Relaxed surfaces of TePt7 (Fm-3m)

Miller indices refer to the conventional cell with roughly a = 8.0 Å. A slab's termination, or an adsorbate's site, needn't be the most stable one. Unless it was free, the lattice is the bulk crystal's, which may come from another functional.

A (111) slab (28 Pt and 4 Te atoms), relaxed in RPBE with the first 16 atoms held:
32
Lattice="5.7459 0 0 0 9.9521 0 0 0 21.2972" pbc="T T F"
Te 0 0 9.476
Pt 2.873 0 9.476
Pt 1.436 2.488 9.476
Pt 4.309 2.488 9.476
Pt 0 4.976 9.476
Te 2.873 4.976 9.476
Pt 1.436 7.464 9.476
Pt 4.309 7.464 9.476
Pt 0 1.659 11.821
Pt 2.873 1.659 11.821
Pt 1.436 4.147 11.821
Pt 4.309 4.147 11.821
Pt 0 6.635 11.821
Pt 2.873 6.635 11.821
Pt 1.436 9.123 11.821
Pt 4.309 9.123 11.821
Pt 1.421 0.845 7.144
Pt 4.292 0.852 7.142
Pt 2.858 3.339 7.141
Pt 1.418 5.826 7.121
Pt 4.3 5.827 7.127
Pt 5.731 8.316 7.123
Pt 5.733 3.343 7.16
Pt 2.861 8.297 7.163
Pt 4.423 0.69 14.047
Pt 4.245 5.945 14.036
Pt 1.445 5.65 14.074
Pt 0.035 8.174 14.057
Pt 0.915 2.514 14.241
Pt 3.521 3.229 14.245
Te 1.877 0.093 14.41
Te 5.466 4.376 15.72

A (111) slab (28 Pt and 4 Te atoms), relaxed in RPBE with the first 16 atoms held:
32
Lattice="5.7459 0 0 0 9.9521 0 0 0 21.2972" pbc="T T F"
Pt 1.421 0.845 5.894
Pt 4.292 0.852 5.892
Pt 2.858 3.339 5.891
Pt 5.733 3.343 5.91
Pt 1.418 5.826 5.871
Pt 4.3 5.827 5.877
Pt 2.861 8.297 5.913
Pt 5.731 8.316 5.873
Te 0 0 8.226
Pt 2.873 0 8.226
Pt 1.436 2.488 8.226
Pt 4.309 2.488 8.226
Pt 0 4.976 8.226
Te 2.873 4.976 8.226
Pt 1.436 7.464 8.226
Pt 4.309 7.464 8.226
Pt 0.068 1.611 10.501
Pt 4.403 4.105 10.513
Pt 0.026 6.586 10.468
Pt 4.374 9.042 10.546
Pt 2.945 1.671 10.587
Pt 1.499 4.059 10.551
Pt 2.842 6.663 10.617
Pt 1.621 9.134 10.684
Pt 4.305 5.867 12.723
Pt 4.52 0.607 12.763
Pt 1.473 5.592 12.781
Pt 0.099 8.089 12.756
Pt 1.02 2.434 12.945
Pt 3.626 3.145 12.94
Te 1.962 0.01 13.226
Te 5.535 4.289 14.424

A (111) slab (28 Pt and 4 Te atoms), relaxed in RPBE with the first 16 atoms held:
32
Lattice="5.7459 0 0 0 9.9521 0 0 0 21.2972" pbc="T T F"
Te 5.466 4.376 4.328
Te 1.877 0.093 5.637
Pt 0.915 2.514 5.807
Pt 3.521 3.229 5.803
Pt 4.423 0.69 6
Pt 1.445 5.65 5.973
Pt 4.245 5.945 6.011
Pt 0.035 8.174 5.991
Pt 0 1.659 8.226
Pt 2.873 1.659 8.226
Pt 1.436 4.147 8.226
Pt 4.309 4.147 8.226
Pt 0 6.635 8.226
Pt 2.873 6.635 8.226
Pt 1.436 9.123 8.226
Pt 4.309 9.123 8.226
Pt 2.783 0.029 10.513
Pt 1.378 2.536 10.494
Pt 4.242 2.543 10.515
Pt 5.651 5.024 10.505
Pt 1.348 7.515 10.51
Pt 4.255 7.518 10.508
Te 5.62 0.058 10.937
Te 2.781 5.026 10.918
Pt 5.625 3.401 12.862
Pt 2.747 8.354 12.862
Pt 1.345 0.935 12.979
Pt 4.145 0.931 12.977
Pt 2.744 3.361 12.992
Pt 1.278 5.903 12.977
Pt 4.22 5.908 12.996
Pt 5.622 8.338 13.014

A (111) slab with H added as an adsorbate (1 H, 28 Pt and 4 Te atoms), relaxed in RPBE with the first 16 atoms held:
33
Lattice="5.7459 0 0 0 9.9521 0 0 0 21.2972" pbc="T T F"
Pt 1.421 0.845 5.894
Pt 4.292 0.852 5.892
Pt 2.858 3.339 5.891
Pt 5.733 3.343 5.91
Pt 1.418 5.826 5.871
Pt 4.3 5.827 5.877
Pt 2.861 8.297 5.913
Pt 5.731 8.316 5.873
Te 0 0 8.226
Pt 2.873 0 8.226
Pt 1.436 2.488 8.226
Pt 4.309 2.488 8.226
Pt 0 4.976 8.226
Te 2.873 4.976 8.226
Pt 1.436 7.464 8.226
Pt 4.309 7.464 8.226
Pt 0.052 1.615 10.49
Pt 4.389 4.144 10.51
Pt 0.002 6.583 10.485
Pt 4.362 9.048 10.532
Pt 2.935 1.68 10.562
Pt 1.48 4.056 10.555
Pt 2.815 6.664 10.64
Pt 1.605 9.132 10.698
Pt 4.449 0.646 12.733
Pt 1.391 5.551 12.798
Pt 4.213 5.859 12.807
Pt 0.061 8.122 12.779
Pt 0.95 2.408 12.946
Pt 3.508 3.199 12.899
Te 1.921 0.013 13.247
H 4.533 7.35 13.681
Te 5.456 4.207 14.437

A (111) slab with H added as an adsorbate (1 H, 28 Pt and 4 Te atoms), relaxed in RPBE with the first 16 atoms held:
33
Lattice="5.7459 0 0 0 9.9521 0 0 0 21.2972" pbc="T T F"
Te 5.466 4.376 4.328
Te 1.877 0.093 5.637
Pt 0.915 2.514 5.807
Pt 3.521 3.229 5.803
Pt 4.423 0.69 6
Pt 1.445 5.65 5.973
Pt 4.245 5.945 6.011
Pt 0.035 8.174 5.991
Pt 0 1.659 8.226
Pt 2.873 1.659 8.226
Pt 1.436 4.147 8.226
Pt 4.309 4.147 8.226
Pt 0 6.635 8.226
Pt 2.873 6.635 8.226
Pt 1.436 9.123 8.226
Pt 4.309 9.123 8.226
Pt 2.768 0.017 10.518
Pt 1.367 2.518 10.502
Pt 4.227 2.548 10.51
Pt 5.636 5.026 10.499
Pt 1.351 7.508 10.516
Pt 4.263 7.53 10.52
Te 5.597 0.079 10.921
Te 2.742 5.021 10.871
Pt 5.607 3.404 12.862
Pt 2.784 8.315 12.886
Pt 1.325 0.973 13.016
Pt 4.135 0.967 12.966
Pt 2.734 3.37 12.993
Pt 1.265 5.853 12.973
Pt 4.206 5.886 12.974
Pt 5.588 8.31 13.041
H 1.346 9.165 13.724

A (111) slab with H added as an adsorbate (1 H, 28 Pt and 4 Te atoms), relaxed in RPBE with the first 16 atoms held:
33
Lattice="5.7459 0 0 0 9.9521 0 0 0 21.2972" pbc="T T F"
Te 5.466 4.376 4.328
Te 1.877 0.093 5.637
Pt 0.915 2.514 5.807
Pt 3.521 3.229 5.803
Pt 4.423 0.69 6
Pt 1.445 5.65 5.973
Pt 4.245 5.945 6.011
Pt 0.035 8.174 5.991
Pt 0 1.659 8.226
Pt 2.873 1.659 8.226
Pt 1.436 4.147 8.226
Pt 4.309 4.147 8.226
Pt 0 6.635 8.226
Pt 2.873 6.635 8.226
Pt 1.436 9.123 8.226
Pt 4.309 9.123 8.226
Pt 2.788 0.016 10.516
Pt 1.377 2.527 10.49
Pt 4.25 2.534 10.508
Pt 5.651 5.034 10.516
Pt 1.352 7.507 10.515
Pt 4.252 7.509 10.514
Te 5.63 0.014 10.905
Te 2.775 4.967 10.892
Pt 5.639 3.384 12.851
Pt 2.762 8.399 12.894
Pt 1.352 0.927 12.967
Pt 4.166 0.924 12.966
Pt 2.761 3.319 12.992
Pt 1.269 5.875 13
Pt 4.262 5.882 13.009
Pt 5.637 8.367 13.025
H 2.783 6.709 13.75

A (111) slab with H added as an adsorbate (1 H, 28 Pt and 4 Te atoms), relaxed in RPBE with the first 16 atoms held:
33
Lattice="5.7459 0 0 0 9.9521 0 0 0 21.2972" pbc="T T F"
Te 5.466 4.376 4.328
Te 1.877 0.093 5.637
Pt 0.915 2.514 5.807
Pt 3.521 3.229 5.803
Pt 4.423 0.69 6
Pt 1.445 5.65 5.973
Pt 4.245 5.945 6.011
Pt 0.035 8.174 5.991
Pt 0 1.659 8.226
Pt 2.873 1.659 8.226
Pt 1.436 4.147 8.226
Pt 4.309 4.147 8.226
Pt 0 6.635 8.226
Pt 2.873 6.635 8.226
Pt 1.436 9.123 8.226
Pt 4.309 9.123 8.226
Pt 2.807 0.005 10.505
Pt 1.381 2.491 10.488
Pt 4.273 2.487 10.513
Pt 5.591 5.025 10.542
Pt 1.366 7.491 10.508
Pt 4.258 7.485 10.526
Te 2.704 4.922 10.757
Te 5.634 9.911 10.947
Pt 5.694 3.352 12.836
Pt 2.815 8.318 12.846
Pt 2.818 3.328 12.945
Pt 1.38 5.852 12.935
Pt 1.405 0.893 12.959
Pt 4.205 0.894 12.982
Pt 4.341 5.869 13.045
Pt 5.704 8.302 13.052
H 4.036 5.873 14.568
